Relaxed structures from a DFT study of these cases:
- the reaction OH* + H2 → H* + H2O on amorphous MoO3 with 4.1 OH per nm² (a model of molybdenum's native oxide)
- the reaction H2 → H* + H* on amorphous MoO3 with 4.1 OH per nm² (a model of molybdenum's native oxide)
- H2 adsorbed on amorphous MoO3 with 4.1 OH per nm² (a model of molybdenum's native oxide)

They can include metastable forms and reference structures, such as a clean host or a free molecule. Learned potentials proposed many of the starting structures, and made any amorphous part.

A slab (H8Mo24O75), relaxed in r2SCAN+rVV10 with the first 43 atoms held:
107
Lattice="13 0 0 -6.5 11.2583 0 0 0 27.5" pbc="T T F"
O -2.15 4.494 6
O -0.95 9.185 7.228
O 8.567 1.091 7.396
Mo -2.117 4.834 7.626
O -1.539 6.527 7.747
O 6.435 5.624 7.984
O 9.152 5.327 8.115
O -0.499 4.086 8.322
O 10.257 3.019 8.43
O 5.812 8.746 8.506
O 2.169 2.164 8.592
O 3.189 4.625 8.637
Mo -1.074 8.255 8.609
O 0.763 7.199 8.722
Mo 8.962 1.84 8.828
O 2.924 8.847 8.979
O 7.749 3.328 9.081
Mo 7.602 5.463 9.164
O -2.623 8.65 9.317
O 4.824 2.537 9.488
Mo 2.947 3.269 9.6
O 0.022 9.267 9.84
O 9.829 0.616 9.915
O -0.38 1.605 9.936
O 7.693 7.056 9.885
Mo 1.635 8.255 9.87
Mo -0.29 3.282 9.985
O -5.095 9.765 10.029
O 7.378 1.193 10.089
Mo 6.277 8.704 10.109
O -2.503 11.09 10.23
Mo 6.331 2.698 10.397
O 1.331 3.843 10.587
O 6.424 4.612 10.554
O -1.199 6.78 10.633
O 5.244 7.024 10.683
O 5.21 9.742 10.908
Mo -3.538 9.984 10.949
O 9.081 5.018 10.977
O -1.529 3.874 11.064
O 2.178 7.141 11.236
O 3.85 4.557 11.278
O 2.118 9.838 11.312
O 3.041 2.05 11.445
Mo 9.024 0.251 11.621
O 9.074 2.451 11.706
Mo 4.909 5.761 11.885
O -2.714 8.589 11.973
O 5.97 2.444 12.055
Mo 9.673 4.04 12.279
Mo -1.508 7.235 12.258
O -4.088 10.901 12.346
O 7.109 8.262 12.356
O 10.324 0.199 12.663
O 7.534 0.508 12.844
O 0.161 7.739 12.77
O -2.138 5.751 12.936
O 0.855 2.053 13.008
Mo 2.751 1.694 13.128
O 6.123 5.123 13.099
O 3.916 6.668 13.073
Mo 1.947 7.058 13.214
O 11.101 3.104 13.5
O 4.567 0.717 13.597
O 8.613 4.397 13.618
O 1.478 5.566 13.831
O 3.345 3.077 13.874
Mo 6.282 1.162 13.981
Mo 7.059 8.375 14.092
Mo -0.517 2.273 14.241
O -1.882 8.017 14.434
O 2.199 8.167 14.494
O 6.565 2.851 14.622
O 5.653 9.271 14.645
O -4.511 9.137 14.736
O 11.969 0.738 14.903
O 2.15 0.754 14.883
Mo 6.734 4.739 14.905
O 7.148 6.714 14.852
H -2.249 10.717 14.915
H 2.841 9.5 15.046
O 6.577 0.231 15.341
O 3.304 10.335 15.348
O 0.064 3.239 15.514
O 5.316 4.927 15.753
O -2.471 10.369 15.802
H -0.817 4.675 15.88
H 8.504 6.856 15.923
O -1.559 5.302 16.046
Mo -2.464 8.361 16.021
O 8.001 4.629 16.217
Mo 4.862 10.439 16.281
O -3.612 6.82 16.352
Mo -4.388 11.054 16.402
O 10.184 2.921 16.581
O -6.117 10.665 16.619
Mo 9.886 4.598 16.789
O -1.181 8.092 17.044
H 10.669 1.437 17.145
O 4.84 9.082 17.257
O 10.92 0.518 17.439
O -3.838 9.301 17.351
O 2.464 0.902 17.601
H -4.53 8.781 17.778
H 6.759 7.599 18.143
H 7.333 7.156 18.322
O 9.902 4.864 18.444

A slab (H8Mo24O75), relaxed in r2SCAN+rVV10 with the first 43 atoms held:
107
Lattice="13 0 0 -6.5 11.2583 0 0 0 27.5" pbc="T T F"
O -2.15 4.494 6
O -0.95 9.185 7.228
O 8.567 1.091 7.396
Mo -2.117 4.834 7.626
O -1.539 6.527 7.747
O 6.435 5.624 7.984
O 9.152 5.327 8.115
O -0.499 4.086 8.322
O 10.257 3.019 8.43
O 5.812 8.746 8.506
O 2.169 2.164 8.592
O 3.189 4.625 8.637
Mo -1.074 8.255 8.609
O 0.763 7.199 8.722
Mo 8.962 1.84 8.828
O 2.924 8.847 8.979
O 7.749 3.328 9.081
Mo 7.602 5.463 9.164
O -2.623 8.65 9.317
O 4.824 2.537 9.488
Mo 2.947 3.269 9.6
O 0.022 9.267 9.84
O 9.829 0.616 9.915
O -0.38 1.605 9.936
O 7.693 7.056 9.885
Mo 1.635 8.255 9.87
Mo -0.29 3.282 9.985
O -5.095 9.765 10.029
O 7.378 1.193 10.089
Mo 6.277 8.704 10.109
O -2.503 11.09 10.23
Mo 6.331 2.698 10.397
O 1.331 3.843 10.587
O 6.424 4.612 10.554
O -1.199 6.78 10.633
O 5.244 7.024 10.683
O 5.21 9.742 10.908
Mo -3.538 9.984 10.949
O 9.081 5.018 10.977
O -1.529 3.874 11.064
O 2.178 7.141 11.236
O 3.85 4.557 11.278
O 2.118 9.838 11.312
O 3.041 2.05 11.445
Mo 9.026 0.251 11.621
O 9.077 2.449 11.702
Mo 4.91 5.761 11.885
O -2.715 8.587 11.973
O 5.971 2.444 12.055
Mo 9.675 4.039 12.277
Mo -1.51 7.232 12.258
O -4.088 10.901 12.347
O 7.108 8.261 12.357
O 10.325 0.198 12.663
O 7.536 0.509 12.844
O 0.159 7.735 12.771
O -2.139 5.746 12.934
O 0.855 2.052 13.007
Mo 2.751 1.693 13.128
O 6.122 5.121 13.1
O 3.917 6.668 13.072
Mo 1.947 7.057 13.213
O 11.102 3.102 13.498
O 4.567 0.715 13.596
O 8.615 4.393 13.617
O 1.48 5.565 13.832
O 3.345 3.076 13.874
Mo 6.282 1.161 13.981
Mo 7.058 8.374 14.092
Mo -0.517 2.271 14.24
O -1.885 8.013 14.432
O 2.199 8.167 14.493
O 6.563 2.85 14.623
O 5.652 9.27 14.646
O -4.512 9.136 14.737
O 11.97 0.738 14.904
O 2.151 0.753 14.883
Mo 6.732 4.738 14.907
O 7.147 6.713 14.852
H -2.25 10.716 14.913
H 2.84 9.5 15.046
O 6.577 0.229 15.341
O 3.303 10.335 15.349
O 0.064 3.24 15.512
O 5.315 4.927 15.756
O -2.471 10.368 15.801
H -0.817 4.675 15.876
H 8.503 6.855 15.924
O -1.559 5.302 16.042
Mo -2.465 8.359 16.02
O 8.001 4.627 16.217
Mo 4.862 10.439 16.282
O -3.612 6.819 16.353
Mo -4.388 11.053 16.402
O 10.185 2.919 16.576
O -6.117 10.665 16.619
Mo 9.887 4.597 16.786
O -1.181 8.091 17.042
H 10.67 1.437 17.143
O 4.84 9.082 17.259
O 10.92 0.518 17.439
O -3.838 9.3 17.351
O 2.466 0.901 17.6
H -4.53 8.78 17.778
H 6.755 7.586 18.13
H 7.329 7.143 18.309
O 9.906 4.86 18.442

A slab (H8Mo24O75), relaxed in r2SCAN+rVV10 with the first 43 atoms held:
107
Lattice="13 0 0 -6.5 11.2583 0 0 0 27.5" pbc="T T F"
O -2.15 4.494 6
O -0.95 9.185 7.228
O 8.567 1.091 7.396
Mo -2.117 4.834 7.626
O -1.539 6.527 7.747
O 6.435 5.624 7.984
O 9.152 5.327 8.115
O -0.499 4.086 8.322
O 10.257 3.019 8.43
O 5.812 8.746 8.506
O 2.169 2.164 8.592
O 3.189 4.625 8.637
Mo -1.074 8.255 8.609
O 0.763 7.199 8.722
Mo 8.962 1.84 8.828
O 2.924 8.847 8.979
O 7.749 3.328 9.081
Mo 7.602 5.463 9.164
O -2.623 8.65 9.317
O 4.824 2.537 9.488
Mo 2.947 3.269 9.6
O 0.022 9.267 9.84
O 9.829 0.616 9.915
O -0.38 1.605 9.936
O 7.693 7.056 9.885
Mo 1.635 8.255 9.87
Mo -0.29 3.282 9.985
O -5.095 9.765 10.029
O 7.378 1.193 10.089
Mo 6.277 8.704 10.109
O -2.503 11.09 10.23
Mo 6.331 2.698 10.397
O 1.331 3.843 10.587
O 6.424 4.612 10.554
O -1.199 6.78 10.633
O 5.244 7.024 10.683
O 5.21 9.742 10.908
Mo -3.538 9.984 10.949
O 9.081 5.018 10.977
O -1.529 3.874 11.064
O 2.178 7.141 11.236
O 3.85 4.557 11.278
O 2.118 9.838 11.312
O 3.04 2.049 11.449
Mo 9.019 0.252 11.619
O 9.066 2.453 11.712
Mo 4.91 5.76 11.885
O -2.714 8.589 11.973
O 5.964 2.441 12.053
Mo 9.677 4.041 12.278
Mo -1.507 7.236 12.258
O -4.086 10.9 12.348
O 7.116 8.26 12.355
O 10.316 0.204 12.663
O 7.519 0.498 12.837
O 0.161 7.739 12.772
O -2.132 5.751 12.936
O 0.853 2.043 13.007
Mo 2.75 1.693 13.131
O 6.126 5.125 13.097
O 3.915 6.665 13.073
Mo 1.946 7.049 13.213
O 11.103 3.103 13.496
O 4.562 0.72 13.606
O 8.625 4.414 13.618
O 1.472 5.553 13.819
O 3.335 3.083 13.873
Mo 6.282 1.158 13.983
Mo 7.057 8.374 14.09
Mo -0.519 2.268 14.24
O -1.89 8.024 14.438
O 2.191 8.148 14.503
O 6.618 2.848 14.597
O 5.643 9.264 14.63
O -4.518 9.142 14.742
O 11.958 0.737 14.902
O 2.144 0.766 14.9
Mo 6.752 4.732 14.9
O 7.149 6.714 14.855
H -2.261 10.735 14.936
H 2.825 9.491 15.037
O 6.584 0.222 15.339
O 3.289 10.33 15.328
O 0.065 3.236 15.512
O 5.329 4.897 15.746
O -2.485 10.379 15.82
H -0.812 4.681 15.869
H 8.508 6.855 15.92
O -1.553 5.308 16.04
Mo -2.47 8.368 16.025
O 8.013 4.629 16.218
H 4.416 2.499 16.347
Mo 4.844 10.425 16.269
O -3.615 6.827 16.365
Mo -4.412 11.052 16.41
O 10.195 2.922 16.58
O -6.138 10.645 16.603
H 4.805 1.962 16.686
Mo 9.898 4.599 16.792
O -1.187 8.1 17.048
H 10.665 1.423 17.141
O 4.815 9.065 17.238
O 10.903 0.5 17.433
O -3.845 9.305 17.363
O 2.397 0.887 17.632
H -4.513 8.793 17.832
O 9.925 4.861 18.447

A slab (H8Mo24O75), relaxed in r2SCAN+rVV10 with the first 43 atoms held:
107
Lattice="13 0 0 -6.5 11.2583 0 0 0 27.5" pbc="T T F"
O -2.15 4.494 6
O -0.95 9.185 7.228
O 8.567 1.091 7.396
Mo -2.117 4.834 7.626
O -1.539 6.527 7.747
O 6.435 5.624 7.984
O 9.152 5.327 8.115
O -0.499 4.086 8.322
O 10.257 3.019 8.43
O 5.812 8.746 8.506
O 2.169 2.164 8.592
O 3.189 4.625 8.637
Mo -1.074 8.255 8.609
O 0.763 7.199 8.722
Mo 8.962 1.84 8.828
O 2.924 8.847 8.979
O 7.749 3.328 9.081
Mo 7.602 5.463 9.164
O -2.623 8.65 9.317
O 4.824 2.537 9.488
Mo 2.947 3.269 9.6
O 0.022 9.267 9.84
O 9.829 0.616 9.915
O -0.38 1.605 9.936
O 7.693 7.056 9.885
Mo 1.635 8.255 9.87
Mo -0.29 3.282 9.985
O -5.095 9.765 10.029
O 7.378 1.193 10.089
Mo 6.277 8.704 10.109
O -2.503 11.09 10.23
Mo 6.331 2.698 10.397
O 1.331 3.843 10.587
O 6.424 4.612 10.554
O -1.199 6.78 10.633
O 5.244 7.024 10.683
O 5.21 9.742 10.908
Mo -3.538 9.984 10.949
O 9.081 5.018 10.977
O -1.529 3.874 11.064
O 2.178 7.141 11.236
O 3.85 4.557 11.278
O 2.118 9.838 11.312
O 3.04 2.05 11.449
Mo 9.017 0.252 11.619
O 9.064 2.454 11.713
Mo 4.91 5.76 11.885
O -2.713 8.59 11.973
O 5.963 2.441 12.053
Mo 9.676 4.041 12.278
Mo -1.506 7.237 12.258
O -4.087 10.9 12.348
O 7.115 8.258 12.354
O 10.315 0.205 12.663
O 7.518 0.497 12.837
O 0.162 7.74 12.772
O -2.131 5.753 12.937
O 0.853 2.044 13.008
Mo 2.75 1.693 13.131
O 6.129 5.126 13.093
O 3.915 6.664 13.074
Mo 1.946 7.047 13.213
O 11.103 3.104 13.496
O 4.562 0.72 13.606
O 8.628 4.416 13.621
O 1.471 5.551 13.816
O 3.336 3.082 13.873
Mo 6.282 1.159 13.983
Mo 7.056 8.373 14.089
Mo -0.52 2.268 14.241
O -1.89 8.024 14.44
O 2.191 8.144 14.506
O 6.617 2.85 14.596
O 5.641 9.263 14.628
O -4.52 9.141 14.741
O 11.957 0.736 14.899
O 2.144 0.765 14.9
Mo 6.747 4.734 14.898
O 7.146 6.714 14.855
H -2.26 10.732 14.938
H 2.824 9.488 15.037
O 6.583 0.226 15.341
O 3.287 10.328 15.325
O 0.062 3.233 15.515
O 5.321 4.899 15.738
O -2.486 10.377 15.822
H -0.818 4.679 15.869
H 8.504 6.854 15.918
O -1.561 5.305 16.035
Mo -2.473 8.365 16.026
O 8.004 4.63 16.22
H 4.405 2.509 16.339
Mo 4.842 10.425 16.267
O -3.619 6.824 16.362
Mo -4.413 11.051 16.409
O 10.185 2.919 16.57
O -6.14 10.645 16.601
H 4.797 1.975 16.68
Mo 9.89 4.596 16.787
H 10.659 1.422 17.136
O -1.191 8.096 17.051
O 4.814 9.066 17.237
O 10.9 0.501 17.43
O -3.849 9.302 17.362
O 2.396 0.884 17.632
H -4.518 8.791 17.829
O 9.919 4.853 18.442

A slab (H8Mo24O75), relaxed in r2SCAN+rVV10 with the first 43 atoms held:
107
Lattice="13 0 0 -6.5 11.2583 0 0 0 27.5" pbc="T T F"
O -2.15 4.494 6
O -0.95 9.185 7.228
O 8.567 1.091 7.396
Mo -2.117 4.834 7.626
O -1.539 6.527 7.747
O 6.435 5.624 7.984
O 9.152 5.327 8.115
O -0.499 4.086 8.322
O 10.257 3.019 8.43
O 5.812 8.746 8.506
O 2.169 2.164 8.592
O 3.189 4.625 8.637
Mo -1.074 8.255 8.609
O 0.763 7.199 8.722
Mo 8.962 1.84 8.828
O 2.924 8.847 8.979
O 7.749 3.328 9.081
Mo 7.602 5.463 9.164
O -2.623 8.65 9.317
O 4.824 2.537 9.488
Mo 2.947 3.269 9.6
O 0.022 9.267 9.84
O 9.829 0.616 9.915
O -0.38 1.605 9.936
O 7.693 7.056 9.885
Mo 1.635 8.255 9.87
Mo -0.29 3.282 9.985
O -5.095 9.765 10.029
O 7.378 1.193 10.089
Mo 6.277 8.704 10.109
O -2.503 11.09 10.23
Mo 6.331 2.698 10.397
O 1.331 3.843 10.587
O 6.424 4.612 10.554
O -1.199 6.78 10.633
O 5.244 7.024 10.683
O 5.21 9.742 10.908
Mo -3.538 9.984 10.949
O 9.081 5.018 10.977
O -1.529 3.874 11.064
O 2.178 7.141 11.236
O 3.85 4.557 11.278
O 2.118 9.838 11.312
O 3.036 2.05 11.44
Mo 9.014 0.252 11.618
O 9.079 2.448 11.698
Mo 4.911 5.76 11.887
O -2.713 8.589 11.975
O 5.973 2.454 12.057
Mo 9.675 4.037 12.274
Mo -1.51 7.232 12.258
O -4.086 10.903 12.346
O 7.122 8.277 12.358
O 10.3 0.202 12.678
O 7.5 0.495 12.812
O 0.159 7.73 12.772
O -2.147 5.75 12.937
O 0.851 2.052 13.015
Mo 2.747 1.703 13.124
O 6.12 5.133 13.11
O 3.912 6.665 13.071
Mo 1.943 7.041 13.212
O 11.1 3.111 13.511
O 4.566 0.729 13.592
O 8.601 4.379 13.605
O 1.473 5.54 13.808
O 3.34 3.09 13.863
Mo 6.28 1.168 13.975
Mo 7.085 8.38 14.094
Mo -0.522 2.273 14.251
O -1.878 8.021 14.438
O 2.193 8.131 14.51
O 6.518 2.863 14.633
O -4.49 9.148 14.74
O 5.681 9.268 14.666
O 7.196 6.715 14.841
O 11.951 0.746 14.919
O 2.161 0.769 14.883
H 9.106 1.206 14.855
H 9.022 1.945 14.876
Mo 6.757 4.738 14.912
H -2.246 10.734 14.909
H 2.866 9.431 15.082
O 6.564 0.222 15.328
O 3.325 10.266 15.394
O 0.052 3.24 15.528
O 5.359 4.97 15.782
O -2.461 10.39 15.8
H -0.826 4.678 15.931
H 8.526 6.867 15.888
Mo -2.456 8.38 16.022
O -1.55 5.321 16.113
O 8.048 4.614 16.205
Mo 4.892 10.416 16.309
O -3.614 6.858 16.369
Mo -4.368 11.083 16.41
O -6.096 10.692 16.624
O 10.241 2.977 16.828
Mo 9.896 4.654 16.894
O -1.175 8.114 17.049
H 10.704 1.427 17.228
O 4.909 9.066 17.292
O -3.813 9.34 17.367
O 10.931 0.488 17.466
O 2.481 0.942 17.599
H -4.486 8.832 17.834
O 9.862 5.047 18.524

A slab (H8Mo24O75), relaxed in r2SCAN+rVV10 with the first 43 atoms held:
107
Lattice="13 0 0 -6.5 11.2583 0 0 0 27.5" pbc="T T F"
O -2.15 4.494 6
O -0.95 9.185 7.228
O 8.567 1.091 7.396
Mo -2.117 4.834 7.626
O -1.539 6.527 7.747
O 6.435 5.624 7.984
O 9.152 5.327 8.115
O -0.499 4.086 8.322
O 10.257 3.019 8.43
O 5.812 8.746 8.506
O 2.169 2.164 8.592
O 3.189 4.625 8.637
Mo -1.074 8.255 8.609
O 0.763 7.199 8.722
Mo 8.962 1.84 8.828
O 2.924 8.847 8.979
O 7.749 3.328 9.081
Mo 7.602 5.463 9.164
O -2.623 8.65 9.317
O 4.824 2.537 9.488
Mo 2.947 3.269 9.6
O 0.022 9.267 9.84
O 9.829 0.616 9.915
O -0.38 1.605 9.936
O 7.693 7.056 9.885
Mo 1.635 8.255 9.87
Mo -0.29 3.282 9.985
O -5.095 9.765 10.029
O 7.378 1.193 10.089
Mo 6.277 8.704 10.109
O -2.503 11.09 10.23
Mo 6.331 2.698 10.397
O 1.331 3.843 10.587
O 6.424 4.612 10.554
O -1.199 6.78 10.633
O 5.244 7.024 10.683
O 5.21 9.742 10.908
Mo -3.538 9.984 10.949
O 9.081 5.018 10.977
O -1.529 3.874 11.064
O 2.178 7.141 11.236
O 3.85 4.557 11.278
O 2.118 9.838 11.312
O 3.04 2.05 11.444
Mo 9.026 0.251 11.621
O 9.076 2.45 11.703
Mo 4.91 5.76 11.885
O -2.712 8.589 11.975
O 5.97 2.444 12.055
Mo 9.675 4.039 12.278
Mo -1.51 7.232 12.258
O -4.088 10.901 12.346
O 7.115 8.263 12.358
O 10.325 0.197 12.664
O 7.535 0.508 12.843
O 0.158 7.732 12.776
O -2.141 5.746 12.933
O 0.855 2.051 13.01
Mo 2.751 1.695 13.127
O 6.126 5.123 13.097
O 3.917 6.666 13.072
Mo 1.945 7.046 13.213
O 11.102 3.103 13.496
O 4.567 0.716 13.593
O 8.615 4.393 13.618
O 1.479 5.544 13.808
O 3.346 3.079 13.872
Mo 6.282 1.16 13.979
Mo 7.064 8.374 14.093
Mo -0.519 2.272 14.242
O -1.893 8.003 14.44
O 2.193 8.139 14.507
O 6.564 2.849 14.622
O 5.659 9.272 14.646
O -4.508 9.134 14.745
O 11.966 0.738 14.905
O 2.157 0.755 14.881
Mo 6.733 4.736 14.903
O 7.15 6.712 14.853
H -2.25 10.706 14.912
H 2.843 9.477 15.062
O 6.575 0.228 15.34
O 3.305 10.314 15.357
O 0.064 3.24 15.513
O 5.314 4.925 15.747
O -2.469 10.363 15.802
H -0.818 4.7 15.871
H 8.497 6.856 15.929
O -1.578 5.308 16.021
Mo -2.469 8.354 16.026
O 7.998 4.625 16.218
Mo 4.867 10.434 16.284
O -3.628 6.826 16.376
Mo -4.382 11.061 16.404
O 10.184 2.913 16.563
H 1.547 5.709 16.637
O -6.111 10.678 16.618
Mo 9.883 4.589 16.782
H 1.143 6.26 16.93
O -1.185 8.084 17.049
H 10.669 1.43 17.14
O 4.864 9.081 17.263
O 10.919 0.513 17.441
O -3.829 9.314 17.364
O 2.47 0.914 17.598
H -4.501 8.811 17.836
O 9.92 4.842 18.438

A slab (H6Mo24O75), relaxed in r2SCAN+rVV10 with the first 43 atoms held:
105
Lattice="13 0 0 -6.5 11.2583 0 0 0 27.5" pbc="T T F"
O -2.151 4.494 6
O -0.95 9.185 7.229
O 8.567 1.091 7.396
Mo -2.117 4.834 7.626
O -1.539 6.527 7.747
O 6.435 5.624 7.984
O 9.152 5.327 8.115
O -0.499 4.087 8.322
O 10.257 3.019 8.43
O 5.813 8.746 8.506
O 2.169 2.164 8.592
O 3.189 4.625 8.637
Mo -1.074 8.255 8.609
O 0.763 7.199 8.722
Mo 8.963 1.84 8.828
O 2.924 8.847 8.979
O 7.749 3.328 9.081
Mo 7.602 5.463 9.164
O -2.623 8.65 9.317
O 4.824 2.537 9.488
Mo 2.947 3.269 9.6
O 0.022 9.267 9.84
O 9.829 0.616 9.915
O -0.38 1.605 9.937
O 7.693 7.056 9.885
Mo 1.635 8.255 9.87
Mo -0.291 3.282 9.985
O -5.095 9.765 10.029
O 7.378 1.193 10.089
Mo 6.277 8.704 10.109
O -2.503 11.09 10.23
Mo 6.331 2.698 10.397
O 1.331 3.843 10.587
O 6.424 4.612 10.554
O -1.199 6.78 10.633
O 5.244 7.024 10.683
O 5.21 9.742 10.907
Mo -3.538 9.984 10.949
O 9.081 5.018 10.977
O -1.529 3.874 11.064
O 2.178 7.141 11.236
O 3.85 4.557 11.278
O 2.118 9.838 11.312
O 3.022 2.058 11.45
Mo 9.023 0.252 11.623
O 9.077 2.452 11.672
Mo 4.903 5.763 11.881
O -2.713 8.58 11.96
O 5.969 2.455 12.057
Mo 9.677 4.031 12.271
Mo -1.508 7.229 12.263
O 7.25 8.258 12.319
O -4.075 10.912 12.347
O 10.323 0.199 12.665
O 0.174 7.72 12.749
O 7.544 0.539 12.848
O -2.128 5.735 12.947
Mo 2.739 1.715 13.137
O 0.844 2.074 13.064
O 6.136 5.124 13.071
O 3.909 6.65 13.078
Mo 1.932 7.009 13.208
O 11.06 3.007 13.502
O 4.575 0.759 13.613
O 8.62 4.355 13.621
O 1.456 5.496 13.765
O 3.343 3.103 13.866
Mo 6.296 1.224 13.979
Mo 7.239 8.337 14.057
Mo -0.563 2.206 14.279
O -1.807 8.085 14.378
O 2.169 8.065 14.538
O 6.535 2.919 14.61
O 5.783 9.158 14.584
O -4.4 9.192 14.703
O 7.342 6.647 14.782
O 11.975 0.656 14.928
O 2.14 0.788 14.899
Mo 6.761 4.825 14.874
H -2.22 10.9 14.89
H 2.89 9.33 15.061
O 3.422 10.136 15.346
O 6.606 0.316 15.353
O -0.118 3.201 15.6
O 5.327 5.071 15.677
O -2.416 10.524 15.779
Mo -2.187 8.521 16.014
H -1.172 4.194 16.322
O 7.945 4.504 16.311
Mo 4.976 10.19 16.28
O 9.637 2.112 16.388
Mo -4.341 11.055 16.397
O -3.118 6.996 16.595
O -6.047 10.533 16.6
H -2.51 6.223 16.655
O -1.969 4.619 16.758
O -0.732 8.433 16.828
Mo 9.447 3.679 17.043
H 10.457 0.935 17.191
O 4.999 8.772 17.158
O -3.643 9.357 17.337
O 10.977 0.165 17.539
O 2.417 0.909 17.614
H -4.27 8.73 17.715
O 9.211 3.525 18.698

A slab (H6Mo24O74), relaxed in r2SCAN+rVV10 with the first 43 atoms held:
104
Lattice="13 0 0 -6.5 11.2583 0 0 0 27.5" pbc="T T F"
O -2.151 4.494 6
O -0.95 9.185 7.229
O 8.567 1.091 7.396
Mo -2.117 4.834 7.626
O -1.539 6.527 7.747
O 6.435 5.624 7.984
O 9.152 5.327 8.115
O -0.499 4.087 8.322
O 10.257 3.019 8.43
O 5.813 8.746 8.506
O 2.169 2.164 8.592
O 3.189 4.625 8.637
Mo -1.074 8.255 8.609
O 0.763 7.199 8.722
Mo 8.963 1.84 8.828
O 2.924 8.847 8.979
O 7.749 3.328 9.081
Mo 7.602 5.463 9.164
O -2.623 8.65 9.317
O 4.824 2.537 9.488
Mo 2.947 3.269 9.6
O 0.022 9.267 9.84
O 9.829 0.616 9.915
O -0.38 1.605 9.937
O 7.693 7.056 9.885
Mo 1.635 8.255 9.87
Mo -0.291 3.282 9.985
O -5.095 9.765 10.029
O 7.378 1.193 10.089
Mo 6.277 8.704 10.109
O -2.503 11.09 10.23
Mo 6.331 2.698 10.397
O 1.331 3.843 10.587
O 6.424 4.612 10.554
O -1.199 6.78 10.633
O 5.244 7.024 10.683
O 5.21 9.742 10.907
Mo -3.538 9.984 10.949
O 9.081 5.018 10.977
O -1.529 3.874 11.064
O 2.178 7.141 11.236
O 3.85 4.557 11.278
O 2.118 9.838 11.312
O 3.058 2.065 11.48
Mo 9.024 0.25 11.623
O 9.133 2.426 11.653
Mo 4.887 5.778 11.896
O -2.796 8.512 11.93
O 6.059 2.487 12.072
Mo 9.685 4.024 12.248
Mo -1.543 7.212 12.277
O -4.061 10.904 12.349
O 6.994 8.21 12.451
O 10.309 0.201 12.692
O 0.167 7.746 12.693
O 7.518 0.476 12.831
O -2.132 5.677 12.915
O 0.902 2.093 13.111
O 6.118 5.181 13.099
O 3.867 6.669 13.072
Mo 2.932 1.713 13.18
Mo 1.891 7.058 13.186
O 11.168 3.033 13.479
O 4.667 0.849 13.573
O 8.597 4.24 13.593
O 1.42 5.56 13.784
O 3.356 3.177 13.876
Mo 6.425 1.234 14.073
Mo 7.276 8.125 14.16
Mo -0.451 2.298 14.269
O -1.809 7.958 14.282
O 2.166 8.166 14.489
O -4.431 9.167 14.574
O 6.161 2.976 14.691
O 7.742 6.475 14.684
H 2.935 9.235 14.81
H -2.133 10.644 14.787
O 12.114 0.62 14.948
O 2.277 0.773 14.9
Mo 6.761 4.769 14.907
O 8.438 1.837 14.969
O 3.637 9.976 15.116
O 5.841 8.63 15.174
O 6.483 0.192 15.373
O 0.029 3.328 15.52
O -2.353 10.307 15.672
O 5.493 5.42 15.77
Mo 5.194 10.334 15.903
H 10.753 2.209 15.989
Mo -2.151 8.199 16.006
O 7.931 4.258 16.235
Mo 9.151 2.744 16.269
H -1.565 4.223 16.341
Mo -4.157 10.942 16.336
O 10.486 4.343 16.504
H -2.764 5.371 16.503
O -3.003 6.738 16.466
O -5.891 10.453 16.523
O -0.672 8.139 16.8
O -3.563 9.179 17.256
O 4.68 10.518 17.477
O 2.642 0.726 17.605
O 8.904 1.942 17.71
H -4.199 8.618 17.711

A slab (H6Mo24O75), relaxed in r2SCAN+rVV10 with the first 43 atoms held:
105
Lattice="13 0 0 -6.5 11.2583 0 0 0 27.5" pbc="T T F"
O -2.15 4.494 6
O -0.95 9.185 7.228
O 8.567 1.091 7.396
Mo -2.117 4.834 7.626
O -1.539 6.527 7.747
O 6.435 5.624 7.984
O 9.152 5.327 8.115
O -0.499 4.086 8.322
O 10.257 3.019 8.43
O 5.812 8.746 8.506
O 2.169 2.164 8.592
O 3.189 4.625 8.637
Mo -1.074 8.255 8.609
O 0.763 7.199 8.722
Mo 8.962 1.84 8.828
O 2.924 8.847 8.979
O 7.749 3.328 9.081
Mo 7.602 5.463 9.164
O -2.623 8.65 9.317
O 4.824 2.537 9.488
Mo 2.947 3.269 9.6
O 0.022 9.267 9.84
O 9.829 0.616 9.915
O -0.38 1.605 9.936
O 7.693 7.056 9.885
Mo 1.635 8.255 9.87
Mo -0.29 3.282 9.985
O -5.095 9.765 10.029
O 7.378 1.193 10.089
Mo 6.277 8.704 10.109
O -2.503 11.09 10.23
Mo 6.331 2.698 10.397
O 1.331 3.843 10.587
O 6.424 4.612 10.554
O -1.199 6.78 10.633
O 5.244 7.024 10.683
O 5.21 9.742 10.908
Mo -3.538 9.984 10.949
O 9.081 5.018 10.977
O -1.529 3.874 11.064
O 2.178 7.141 11.236
O 3.85 4.557 11.278
O 2.118 9.838 11.312
O 3.04 2.05 11.443
Mo 9.025 0.251 11.621
O 9.073 2.451 11.706
Mo 4.909 5.761 11.885
O -2.712 8.59 11.975
O 5.97 2.444 12.055
Mo 9.672 4.039 12.279
Mo -1.508 7.234 12.258
O -4.088 10.901 12.346
O 7.113 8.264 12.359
O 10.323 0.198 12.664
O 7.534 0.507 12.843
O 0.16 7.738 12.773
O -2.138 5.749 12.935
O 0.856 2.054 13.01
Mo 2.752 1.695 13.126
O 6.124 5.123 13.098
O 3.916 6.668 13.073
Mo 1.947 7.057 13.214
O 11.1 3.103 13.498
O 4.567 0.716 13.594
O 8.613 4.397 13.618
O 1.478 5.565 13.83
O 3.348 3.079 13.87
Mo 6.281 1.161 13.98
Mo 7.061 8.375 14.095
Mo -0.518 2.274 14.242
O -1.891 8.006 14.44
O 2.199 8.165 14.495
O 6.564 2.85 14.621
O 5.658 9.274 14.648
O -4.509 9.134 14.745
O 11.969 0.741 14.906
O 2.156 0.756 14.882
Mo 6.732 4.737 14.905
O 7.147 6.714 14.854
H -2.251 10.709 14.911
H 2.844 9.495 15.056
O 6.576 0.229 15.34
O 3.307 10.329 15.36
O 0.061 3.244 15.514
O 5.312 4.925 15.748
O -2.47 10.366 15.802
H -0.827 4.682 15.871
H 8.498 6.856 15.926
O -1.572 5.304 16.038
Mo -2.47 8.357 16.026
O 7.996 4.626 16.219
Mo 4.869 10.439 16.288
O -3.627 6.826 16.374
Mo -4.382 11.064 16.404
O 10.18 2.916 16.574
O -6.11 10.679 16.621
Mo 9.88 4.593 16.79
O -1.188 8.087 17.049
H 10.67 1.434 17.148
O 4.861 9.083 17.264
O 10.924 0.517 17.447
O -3.829 9.316 17.364
O 2.471 0.917 17.598
H -4.502 8.814 17.836
O 9.909 4.85 18.446
